Relaxed surfaces of CmZnAsO (P4/nmm)

Miller indices refer to the conventional cell with roughly a = 4.0 Å, c = 9.0 Å. A slab's termination, or an adsorbate's site, needn't be the most stable one. Unless it was free, the lattice is the bulk crystal's, which may come from another functional.

A (102) slab (As8Cm8O8Zn8), relaxed in r2SCAN:
32
Lattice="3.9957 0 0 0 12.0123 0 0 0 25.6812" pbc="T T F"
O 0.999 1.283 7.721
As 0.999 4.843 7.947
Zn 0.999 7.35 7.885
Cm 2.997 2.155 8.455
As 2.997 8.601 8.463
Cm 0.999 11.142 8.482
Zn 2.997 5.917 9.005
O 2.997 0.011 9.198
Zn 0.999 4.724 10.49
O 0.999 10.737 10.69
As 0.999 2.219 11.046
Cm 0.999 8.492 11.307
Cm 2.997 11.602 11.514
As 2.997 5.901 11.608
Zn 2.997 3.421 12.094
O 2.997 9.376 12.105
Zn 0.999 1.996 13.588
O 0.999 8.054 13.576
As 0.999 11.529 14.073
Cm 0.999 5.828 14.167
Cm 2.997 8.938 14.375
As 2.997 3.198 14.636
O 2.997 6.693 14.991
Zn 2.997 0.693 15.191
O 0.999 5.406 16.483
Zn 0.999 11.513 16.677
Cm 0.999 3.263 17.227
Cm 2.997 6.287 17.2
As 0.999 8.829 17.219
As 2.997 0.574 17.734
Zn 2.997 10.08 17.796
O 2.997 4.134 17.96

A (103) slab (As10Cm10O10Zn10, net moment 0.6 μB), relaxed in r2SCAN with the first 14 atoms held:
40
Lattice="3.9957 0 0 0 14.9707 0 0 0 27.275" pbc="T T F"
As 2.997 3.919 11.344
Cm 0.999 6.552 11.529
Cm 2.997 9.566 12.223
As 0.999 12.2 12.407
O 2.997 7.259 12.474
Zn 0.999 14.745 12.474
As 2.997 0.719 13.737
O 0.999 5.66 13.671
Zn 2.997 13.145 13.671
Cm 0.999 3.353 13.922
Cm 2.997 6.367 14.616
As 0.999 9 14.801
O 2.997 4.06 14.868
Zn 0.999 11.545 14.868
As 0.999 3.808 7.547
Zn 0.999 6.201 8.008
As 2.997 7.362 8.793
Zn 2.997 4.593 8.857
O 0.999 12.021 8.895
Cm 0.999 9.752 9.22
Cm 2.997 12.746 9.761
Zn 0.999 2.941 9.89
As 0.999 0.388 10.031
O 2.997 10.507 10.118
Zn 2.997 1.379 11.158
O 0.999 8.889 11.313
O 0.999 2.485 16.13
Zn 2.997 9.883 16.113
As 2.997 12.48 16.153
Cm 0.999 0.202 16.257
Cm 2.997 3.263 16.945
Zn 0.999 8.375 17.291
O 2.997 0.919 17.374
As 0.999 5.675 17.439
Zn 2.997 6.782 18.23
O 0.999 14.133 18.418
Cm 0.999 11.767 18.545
As 2.997 9.22 18.603
Cm 2.997 14.647 19.288
O 2.997 12.46 19.491

A (101) slab (As6Cm6O6Zn6), relaxed in r2SCAN:
24
Lattice="3.9957 0 0 0 9.8183 0 0 0 25.3256" pbc="T T F"
Cm 0.999 2.324 7.85
O 2.997 3.341 8.042
Zn 0.999 8.505 8.325
As 2.997 0.038 8.543
As 0.999 6.247 9.241
O 0.999 2.778 9.948
Zn 2.997 7.603 9.971
Cm 2.997 3.936 10.287
Cm 0.999 0.891 11.359
O 2.997 2.034 11.728
Zn 0.999 6.962 11.718
As 2.997 8.408 12.431
As 0.999 4.722 12.895
O 0.999 1.278 13.598
Zn 2.997 6.168 13.607
Cm 2.997 2.422 13.967
Cm 0.999 9.195 15.038
O 2.997 0.534 15.378
Zn 0.999 5.528 15.356
As 2.997 6.883 16.085
As 0.999 3.274 16.782
Zn 2.997 4.626 17.001
O 0.999 9.79 17.283
Cm 2.997 0.989 17.475

A (112) slab (As10Cm10O10Zn10), relaxed in r2SCAN:
40
Lattice="5.6507 0 0 0 10.6002 0 0 0 25.9335" pbc="T T F"
As 2.825 8.212 7.726
Cm 0 2.479 8.034
O 1.322 0.836 8.24
O 4.329 0.836 8.24
Zn 1.544 6.312 8.335
Zn 4.107 6.312 8.335
As 2.825 4.079 8.379
Cm 0 9.625 8.724
Cm 2.825 0.979 9.891
As 0 6.595 10.242
Zn 1.471 4.554 10.544
Zn 4.18 4.554 10.544
O 1.398 9.86 10.571
O 4.253 9.86 10.571
As 0 2.511 10.955
Cm 2.825 8.151 11.119
Cm 0 10.103 12.381
As 2.825 5.152 12.62
Zn 1.457 3.069 12.967
Zn 4.194 3.069 12.967
O 1.404 8.37 12.966
O 4.247 8.37 12.966
As 2.825 0.986 13.314
Cm 0 6.637 13.551
Cm 2.825 8.589 14.814
As 0 3.627 14.979
Zn 1.471 1.584 15.39
Zn 4.18 1.584 15.39
O 1.398 6.88 15.362
O 4.253 6.88 15.362
As 0 10.143 15.692
Cm 2.825 5.161 16.042
Cm 0 7.115 17.209
As 2.825 2.059 17.555
Zn 1.544 10.427 17.599
Zn 4.107 10.427 17.599
O 1.322 5.304 17.693
O 4.329 5.304 17.693
Cm 0 3.661 17.9
As 2.825 8.526 18.207

A (110) slab (As8Cm8O8Zn8), relaxed in r2SCAN:
32
Lattice="5.6507 0 0 0 8.9685 0 0 0 26.5415" pbc="T T F"
As 2.825 7.5 7.545
Cm 0 5.999 8.026
O 1.317 4.656 9.061
O 4.334 4.656 9.061
Zn 1.539 8.818 9.067
Zn 4.112 8.818 9.067
As 2.825 1.646 10.258
Cm 0 3.397 10.389
Cm 2.825 5.651 10.37
As 0 7.534 10.536
Zn 1.505 0.134 11.876
Zn 4.146 0.134 11.876
O 1.4 4.494 11.861
O 4.25 4.494 11.861
Cm 2.825 3.335 13.233
As 0 1.578 13.262
Cm 0 5.633 13.308
As 2.825 7.391 13.279
O 1.425 4.475 14.68
O 4.226 4.475 14.68
Zn 1.321 8.835 14.665
Zn 4.33 8.835 14.665
As 2.825 1.435 16.005
Cm 0 3.318 16.171
Cm 2.825 5.571 16.152
As 0 7.323 16.283
Zn 1.286 0.15 17.474
Zn 4.364 0.15 17.474
O 1.509 4.313 17.48
O 4.142 4.313 17.48
Cm 2.825 2.97 18.515
As 0 1.469 18.996
